Relaxed structures from a DFT study of atomic C adsorbed on Ni(111)

They can include metastable forms and reference structures, such as a clean host or a free molecule. Learned potentials proposed many of the starting structures, and made any amorphous part.

A slab (CNi64, net moment 37.8 μB), relaxed in rev-vdW-DF2 with the first 32 atoms held:
65
Lattice="9.8909 0 0 -4.9455 8.5658 0 0 0 20" pbc="T T F"
Ni 0 0 6
Ni 2.473 0 6
Ni 4.946 0 6
Ni 7.418 0 6
Ni -1.236 2.141 6
Ni 1.236 2.141 6
Ni 3.709 2.141 6
Ni 6.182 2.141 6
Ni -2.473 4.283 6
Ni 0 4.283 6
Ni 2.473 4.283 6
Ni 4.946 4.283 6
Ni -3.709 6.424 6
Ni -1.236 6.424 6
Ni 1.236 6.424 6
Ni 3.709 6.424 6
Ni 0 1.428 8.019
Ni 2.473 1.428 8.019
Ni 4.946 1.428 8.019
Ni 7.418 1.428 8.019
Ni -1.236 3.569 8.019
Ni 1.236 3.569 8.019
Ni 3.709 3.569 8.019
Ni 6.182 3.569 8.019
Ni -2.473 5.71 8.019
Ni 0 5.71 8.019
Ni 2.473 5.71 8.019
Ni 4.946 5.71 8.019
Ni -3.709 7.852 8.019
Ni -1.236 7.852 8.019
Ni 1.236 7.852 8.019
Ni 3.709 7.852 8.019
Ni 1.241 0.711 10.015
Ni 3.708 0.71 10.039
Ni 6.187 0.709 10.028
Ni 8.665 0.712 10.039
Ni 0.005 2.846 10.039
Ni 2.476 2.846 10.039
Ni 4.948 2.85 10.027
Ni 7.424 2.851 10.027
Ni -1.232 4.993 10.028
Ni 1.241 4.988 10.033
Ni 3.714 4.993 10.029
Ni 6.186 4.996 10.027
Ni -2.471 7.14 10.039
Ni 0.002 7.136 10.033
Ni 2.481 7.136 10.033
Ni 4.954 7.139 10.039
Ni 6.189 2.139 12.026
Ni 3.75 2.156 12.025
Ni 8.628 2.158 12.026
Ni -2.467 4.279 12.026
Ni -0.003 4.298 12.031
Ni 2.489 4.298 12.033
Ni 4.953 4.279 12.026
Ni -1.216 6.405 12.031
Ni 1.243 6.42 12.031
Ni 3.704 6.403 12.033
Ni 6.19 6.382 12.026
Ni 0.027 8.557 12.031
Ni 2.459 8.56 12.031
Ni 1.246 2.209 12.098
Ni -2.408 8.528 12.099
Ni 4.891 8.523 12.098
C 1.238 0.713 13.018

A slab (CNi64, net moment 37.8 μB), relaxed in rev-vdW-DF2 with the first 32 atoms held:
65
Lattice="9.8909 0 0 -4.9455 8.5658 0 0 0 20" pbc="T T F"
Ni 0 0 6
Ni 2.473 0 6
Ni 4.946 0 6
Ni 7.418 0 6
Ni -1.236 2.141 6
Ni 1.236 2.141 6
Ni 3.709 2.141 6
Ni 6.182 2.141 6
Ni -2.473 4.283 6
Ni 0 4.283 6
Ni 2.473 4.283 6
Ni 4.946 4.283 6
Ni -3.709 6.424 6
Ni -1.236 6.424 6
Ni 1.236 6.424 6
Ni 3.709 6.424 6
Ni 0 1.428 8.019
Ni 2.473 1.428 8.019
Ni 4.946 1.428 8.019
Ni 7.418 1.428 8.019
Ni -1.236 3.569 8.019
Ni 1.236 3.569 8.019
Ni 3.709 3.569 8.019
Ni 6.182 3.569 8.019
Ni -2.473 5.71 8.019
Ni 0 5.71 8.019
Ni 2.473 5.71 8.019
Ni 4.946 5.71 8.019
Ni -3.709 7.852 8.019
Ni -1.236 7.852 8.019
Ni 1.236 7.852 8.019
Ni 3.709 7.852 8.019
Ni 1.246 0.711 10.031
Ni 3.714 0.717 10.038
Ni 6.183 0.711 10.03
Ni 8.66 0.709 10.03
Ni 0.008 2.854 10.03
Ni 2.479 2.854 10.035
Ni 4.949 2.853 10.035
Ni 7.42 2.854 10.03
Ni -1.232 4.994 10.026
Ni 1.247 4.989 10.04
Ni 3.713 4.99 10.035
Ni 6.181 4.989 10.037
Ni -2.468 7.135 10.027
Ni 0.004 7.134 10.025
Ni 2.476 7.13 10.03
Ni 4.952 7.13 10.03
Ni -1.229 2.136 12.027
Ni 1.208 2.118 12.023
Ni 6.223 2.117 12.025
Ni -2.454 4.279 12.025
Ni -0.005 4.282 12.025
Ni -3.694 6.429 12.026
Ni -1.23 6.42 12.025
Ni 1.234 6.429 12.025
Ni 3.715 6.461 12.024
Ni -4.938 8.562 12.029
Ni -2.47 8.55 12.026
Ni 0.012 8.551 12.025
Ni 2.48 8.562 12.027
Ni 3.713 2.083 12.13
Ni 2.439 4.302 12.13
Ni 4.999 4.307 12.13
C 3.724 3.56 13.084
